Relaxed crystal structures

NH4PbI3 (Pnma), relaxed in r2SCAN+rVV10:
{"group": "Pnma", "cell": {"a": 10.471, "b": 4.721, "c": 16.995}, "sites": [["N", "4c", 0.0603, 0.25, 0.1762], ["H", "4c", 0.0329, 0.25, 0.1182], ["H", "4c", -0.0194, 0.25, 0.2113], ["H", "8d", 0.1147, 0.0741, 0.1889], ["Pb", "4c", 0.3343, 0.25, 0.9395], ["I", "4c", 0.2153, 0.25, 0.7716], ["I", "4c", 0.3454, 0.25, 0.5069], ["I", "4c", 0.4719, 0.25, 0.1139]]}

RbSnI3 (Pnma), relaxed in r2SCAN+rVV10:
{"group": "Pnma", "cell": {"a": 10.176, "b": 4.698, "c": 17.258}, "sites": [["Rb", "4c", 0.0865, 0.25, 0.1715], ["Sn", "4c", 0.3403, 0.25, 0.9398], ["I", "4c", 0.1972, 0.25, 0.7883], ["I", "4c", 0.3395, 0.25, 0.5053], ["I", "4c", 0.4709, 0.25, 0.1203]]}

RbSnBr3 (Pnma), relaxed in rev-vdW-DF2:
{"group": "Pnma", "cell": {"a": 9.359, "b": 4.499, "c": 16.273}, "sites": [["Rb", "4c", 0.0906, 0.25, 0.1697], ["Sn", "4c", 0.341, 0.25, 0.9369], ["Br", "4c", 0.1941, 0.25, 0.7891], ["Br", "4c", 0.3392, 0.25, 0.5035], ["Br", "4c", 0.47, 0.25, 0.1248]]}

NH4PbCl3 (Pnma), relaxed in r2SCAN+rVV10:
{"group": "Pnma", "cell": {"a": 8.746, "b": 4.474, "c": 15.115}, "sites": [["N", "4c", 0.0864, 0.25, 0.1757], ["H", "4c", 0.0346, 0.25, 0.1147], ["H", "4c", 0.0044, 0.25, 0.2242], ["H", "8d", 0.1542, 0.0644, 0.1838], ["Pb", "4c", 0.3247, 0.25, 0.9343], ["Cl", "4c", 0.1898, 0.25, 0.7708], ["Cl", "4c", 0.3478, 0.25, 0.5039], ["Cl", "4c", 0.4739, 0.25, 0.1136]]}

NH4PbBr3 (Pnma), relaxed in r2SCAN+rVV10:
{"group": "Pnma", "cell": {"a": 9.423, "b": 4.563, "c": 15.906}, "sites": [["N", "4c", 0.0766, 0.25, 0.1756], ["H", "4c", 0.0358, 0.25, 0.1157], ["H", "4c", -0.005, 0.25, 0.2183], ["H", "8d", 0.1387, 0.068, 0.1859], ["Pb", "4c", 0.3301, 0.25, 0.9364], ["Br", "4c", 0.2005, 0.25, 0.7719], ["Br", "4c", 0.3467, 0.25, 0.5052], ["Br", "4c", 0.4707, 0.25, 0.1146]]}

NH4SnI3 (Pnma), relaxed in r2SCAN+rVV10:
{"group": "Pnma", "cell": {"a": 10.428, "b": 4.65, "c": 16.885}, "sites": [["N", "4c", 0.0625, 0.25, 0.1745], ["H", "4c", 0.0319, 0.25, 0.1166], ["H", "4c", -0.0157, 0.25, 0.2114], ["H", "8d", 0.1176, 0.0717, 0.1863], ["Sn", "4c", 0.3379, 0.25, 0.9388], ["I", "4c", 0.2155, 0.25, 0.7756], ["I", "4c", 0.3422, 0.25, 0.5044], ["I", "4c", 0.4718, 0.25, 0.1154]]}

NH4SnBr3 (Pnma), relaxed in r2SCAN+rVV10:
{"group": "Pnma", "cell": {"a": 9.001, "b": 4.464, "c": 16.397}, "sites": [["N", "4c", 0.077, 0.25, 0.1536], ["H", "4c", -0.0177, 0.25, 0.1185], ["H", "4c", 0.0491, 0.25, 0.2147], ["H", "8d", 0.1391, 0.0653, 0.1395], ["Sn", "4c", 0.3806, 0.25, 0.9308], ["Br", "4c", 0.2049, 0.25, 0.8024], ["Br", "4c", 0.3116, 0.25, 0.5027], ["Br", "4c", 0.4599, 0.25, 0.1488]]}

NH4SnBr3 (Pna21), no spin, relaxed in r2SCAN+rVV10:
{"group": "Pn2_1a", "cell": {"a": 8.945, "b": 4.463, "c": 16.658}, "sites": [["N", "4a", 0.0933, 0.25, 0.1603], ["H", "4a", 0.0048, 0.1032, 0.1561], ["H", "4a", 0.085, 0.3583, 0.2144], ["H", "4a", 0.1936, 0.1389, 0.1581], ["H", "4a", 0.0897, 0.4004, 0.1136], ["Sn", "4a", 0.3704, 0.3067, 0.9358], ["Br", "4a", 0.1942, 0.2555, 0.807], ["Br", "4a", 0.321, 0.2425, 0.5043], ["Br", "4a", 0.4692, 0.2525, 0.1472]]}

NH4PbCl3 (Pna21), no spin, relaxed in r2SCAN+rVV10:
{"group": "Pn2_1a", "cell": {"a": 7.803, "b": 4.448, "c": 16.905}, "sites": [["N", "4a", 0.1359, 0.25, 0.196], ["H", "4a", 0.0388, 0.0941, 0.202], ["H", "4a", 0.1583, 0.3583, 0.2485], ["H", "4a", 0.2456, 0.1422, 0.1791], ["H", "4a", 0.1049, 0.4097, 0.1546], ["Pb", "4a", 0.2652, 0.2575, 0.9532], ["Cl", "4a", 0.1669, 0.2538, 0.7936], ["Cl", "4a", 0.367, 0.2512, 0.5519], ["Cl", "4a", 0.5134, 0.2507, 0.0956]]}
